Relaxed surfaces of YNi2In (Pmma)

Miller indices refer to the conventional cell with roughly a = 5.1 Å, b = 4.0 Å, c = 7.0 Å. A slab's termination, or an adsorbate's site, needn't be the most stable one. Unless it was free, the lattice is the bulk crystal's, which may come from another functional.

A (001) slab (4 In, 8 Ni and 4 Y atoms), relaxed in r2SCAN:
16
Lattice="3.9872 0 0 0 5.0628 0 0 0 27.1866" pbc="T T F"
In 1.994 1.266 7.694
Y 0 3.797 8.214
Ni 0 1.266 9.38
Ni 1.994 2.561 10.068
Ni 1.994 5.033 10.068
Ni 0 3.797 10.86
Y 0 1.266 11.983
In 1.994 3.797 12.563
In 1.994 1.266 14.624
Y 0 3.797 15.204
Ni 0 1.266 16.327
Ni 1.994 0.029 17.118
Ni 1.994 2.502 17.118
Ni 0 3.797 17.807
Y 0 1.266 18.972
In 1.994 3.797 19.492
